Relaxed point defects in PdZn3O4 (P42/mmc)

Each is one defect in a periodic cell, named by the atoms that it adds and removes. Nearby atoms may have rearranged, and its site needn't be the most stable one. Unless it was free, the lattice is the bulk crystal's, which may come from another functional.

Pd in place of one O atom (O63Pd17Zn48, charge -1, atomic moments summing to 0.7 μB), loosely relaxed in r2SCAN:
128
Lattice="6.3599 6.3599 0 -6.3599 6.3599 0 0 0 19.0117" pbc="T T T"
O -3.176 4.754 1.301
O 0.003 4.83 1.264
O 3.183 4.76 1.3
O -3.058 7.937 1.306
O 0.028 7.937 1.287
O 3.102 7.937 1.297
O 0.002 11.042 1.265
Pd 0.155 1.575 1.546
Zn -1.568 4.759 2.396
Zn 1.574 4.761 2.394
Zn -1.569 11.127 2.395
Zn 1.575 11.124 2.394
Zn -1.477 7.943 2.463
Zn 1.543 7.941 2.467
Zn 4.449 7.944 2.658
Zn -4.224 7.944 2.824
O -1.58 6.344 3.605
O 1.584 6.341 3.604
O -1.582 9.541 3.605
O 1.582 9.542 3.603
O -1.639 3.24 3.662
O 1.652 3.253 3.681
O -4.707 6.273 3.68
O 4.722 6.286 3.661
Zn -0.002 3.18 4.751
Zn -3.1 6.298 4.846
Zn 0.005 6.344 4.776
Zn 3.127 6.321 4.813
Zn 0.003 9.545 4.776
Zn -3.101 9.592 4.846
Zn 3.124 9.569 4.813
Zn -0.001 12.713 4.75
O 0 1.586 5.906
O 0 4.761 5.941
O -3.166 7.944 5.929
O -0.001 7.945 5.929
O 3.166 7.945 5.926
O 0 11.129 5.94
O -3.176 4.749 6.007
O 3.183 4.781 6.007
Zn -1.566 4.751 7.123
Zn 1.571 4.758 7.118
Zn -4.772 7.945 7.063
Zn -1.581 7.946 7.098
Zn 1.585 7.946 7.093
Zn 4.77 7.946 7.059
Zn -1.566 11.14 7.122
Zn 1.571 11.132 7.117
O -1.592 3.151 8.216
O 1.585 3.156 8.212
O -4.776 6.374 8.211
O -1.591 6.358 8.215
O 1.582 6.361 8.217
O 4.768 6.38 8.215
O -1.59 9.533 8.216
O 1.583 9.53 8.217
Pd -0.003 3.155 9.519
Pd -3.184 6.352 9.519
Pd -0.004 6.351 9.524
Pd 3.176 6.355 9.52
Pd 6.356 6.358 9.518
Pd -3.184 9.525 9.52
Pd -0.004 9.53 9.525
Pd 3.177 9.523 9.521
O -1.59 3.172 10.828
O 1.584 3.17 10.826
O -4.776 6.34 10.825
O -1.594 6.345 10.829
O 1.587 6.344 10.83
O 4.769 6.343 10.827
O -1.594 9.53 10.831
O 1.588 9.528 10.83
Zn 1.57 1.575 11.929
Zn -1.588 4.759 11.947
Zn 1.581 4.757 11.946
Zn -1.595 7.937 11.942
Zn 1.585 7.937 11.943
Zn 4.777 7.938 11.932
Zn -1.59 11.118 11.948
Zn 1.579 11.116 11.946
O -0.005 1.58 13.102
O -3.185 4.761 13.085
O -0.003 4.756 13.106
O 3.175 4.757 13.088
O -3.199 7.935 13.07
O -0.005 7.939 13.089
O 3.187 7.94 13.073
O -0.004 11.125 13.107
Zn 3.151 3.158 14.23
Zn -3.205 6.355 14.233
Zn 3.187 6.356 14.231
Zn 3.188 9.527 14.229
Zn -0.005 3.168 14.269
Zn -0.007 6.355 14.26
Zn 6.354 6.355 14.271
Zn -0.009 9.526 14.259
O -1.603 3.166 15.405
O 1.587 3.164 15.411
O 4.756 6.348 15.407
O -4.772 6.355 15.412
O -1.621 6.363 15.367
O 1.605 6.364 15.369
O -1.624 9.505 15.364
O 1.605 9.516 15.365
Zn 4.722 4.733 16.536
Zn -1.635 4.774 16.54
Zn 1.59 4.775 16.544
Zn 1.592 7.942 16.545
Zn 1.592 11.103 16.543
Zn -4.777 7.941 16.595
Zn -1.61 7.934 16.551
Zn 4.756 7.938 16.581
O -0.024 4.94 17.558
O -0.007 7.937 17.632
O -0.026 10.932 17.554
O -0.016 1.577 17.679
O -3.201 4.756 17.687
O 3.159 4.756 17.687
O -3.179 7.936 17.7
O 3.161 7.938 17.69
Pd -0.016 3.26 18.878
Pd -0.017 12.61 18.874
Pd -3.171 6.343 19.007
Pd 3.162 6.346 18.999
Pd -0.003 6.39 18.957
Pd -3.18 9.529 19.007
Pd -0.003 9.484 18.956
Pd 3.172 9.528 19.001
